Relaxed crystal structures

YNiZn11 (C2/m), relaxed in r2SCAN:
{"group": "C2/m", "cell": {"a": 5.007, "b": 12.371, "c": 6.662, "beta": 111.98}, "sites": [["Y", "2a", 0, 0, 0], ["Ni", "2d", 0, 0.5, 0.5], ["Zn", "2c", 0, 0, 0.5], ["Zn", "4e", 0.25, 0.25, 0], ["Zn", "8j", 0.105, 0.3924, 0.2217], ["Zn", "8j", 0.1956, 0.1727, 0.3586]]}

TiNiZn2 (Fm-3m), relaxed in r2SCAN:
{"group": "Fm-3m", "cell": {"a": 5.942}, "sites": [["Ti", "4a", 0, 0, 0], ["Ni", "4b", 0.5, 0.5, 0.5], ["Zn", "8c", 0.25, 0.25, 0.25]]}

TiNiZn2 (F-43m), relaxed in r2SCAN:
{"group": "F-43m", "cell": {"a": 5.944}, "sites": [["Ti", "4a", 0, 0, 0], ["Ni", "4c", 0.25, 0.25, 0.25], ["Zn", "4b", 0.5, 0.5, 0.5], ["Zn", "4d", 0.75, 0.75, 0.75]]}

UNi2Zn3 (Imm2), relaxed in r2SCAN:
{"group": "Imm2", "cell": {"a": 5.058, "b": 5.161, "c": 6.887}, "sites": [["U", "2a", 0, 0, 0], ["Zn", "2b", 0, 0.5, 0.2607], ["Ni", "4d", 0, 0.2514, 0.6382], ["Zn", "4c", 0.2463, 0, 0.3943]]}

HfNi2Zn3 (P6/mmm), relaxed in r2SCAN:
{"group": "P6/mmm", "cell": {"a": 4.85, "c": 4.067}, "sites": [["Hf", "1a", 0, 0, 0], ["Ni", "2c", "1/3", "2/3", 0], ["Zn", "3g", 0.5, 0, 0.5]]}

TiNi3Zn4 (R-3m), relaxed in PBEsol:
{"group": "R-3m", "cell": {"a": 8.144, "c": 5.172}, "sites": [["Ti", "3a", 0, 0, 0], ["Zn", "3b", 0, 0, 0.5], ["Ni", "9d", 0.5, 0, 0.5], ["Zn", "9e", 0.5, 0, 0]]}

LaNi2Zn3 (P6/mmm), relaxed in r2SCAN:
{"group": "P6/mmm", "cell": {"a": 8.953, "c": 4.17}, "sites": [["La", "1a", 0, 0, 0], ["La", "2d", "1/3", "2/3", 0.5], ["Ni", "6l", 0.1797, 0.3594, 0], ["Zn", "3f", 0.5, 0, 0], ["Zn", "6k", 0.2946, 0, 0.5]]}

YNi2Zn3 (P6/mmm), relaxed in r2SCAN:
{"group": "P6/mmm", "cell": {"a": 8.796, "c": 4.068}, "sites": [["Y", "1a", 0, 0, 0], ["Y", "2d", "1/3", "2/3", 0.5], ["Ni", "6l", 0.1827, 0.3654, 0], ["Zn", "3f", 0.5, 0, 0], ["Zn", "6k", 0.2935, 0, 0.5]]}

CeNi2Zn3 (P6/mmm), relaxed in r2SCAN:
{"group": "P6/mmm", "cell": {"a": 8.795, "c": 4.191}, "sites": [["Ce", "1a", 0, 0, 0], ["Ce", "2d", "1/3", "2/3", 0.5], ["Ni", "6l", 0.176, 0.352, 0], ["Zn", "3f", 0.5, 0, 0], ["Zn", "6k", 0.2953, 0, 0.5]]}

LaNi2Zn3 (Pnma), relaxed in r2SCAN:
{"group": "Pnma", "cell": {"a": 12.668, "b": 5.015, "c": 6.297}, "sites": [["La", "4c", 0.4076, 0.25, 0.8265], ["Zn", "8d", 0.3635, 0.001, 0.3299], ["Zn", "4c", 0.2145, 0.25, 0.1473], ["Ni", "4c", 0.2144, 0.25, 0.5323], ["Ni", "4c", 0.0232, 0.25, 0.0839]]}

LaNi2Zn3 (Amm2), relaxed in r2SCAN:
{"group": "Amm2", "cell": {"a": 4.119, "b": 5.337, "c": 8.827}, "sites": [["La", "2a", 0, 0, 0], ["Ni", "2a", 0, 0, 0.3396], ["Zn", "2a", 0, 0, 0.6531], ["Ni", "2b", 0.5, 0, 0.5015], ["Zn", "4e", 0.5, 0.2419, 0.2547]]}
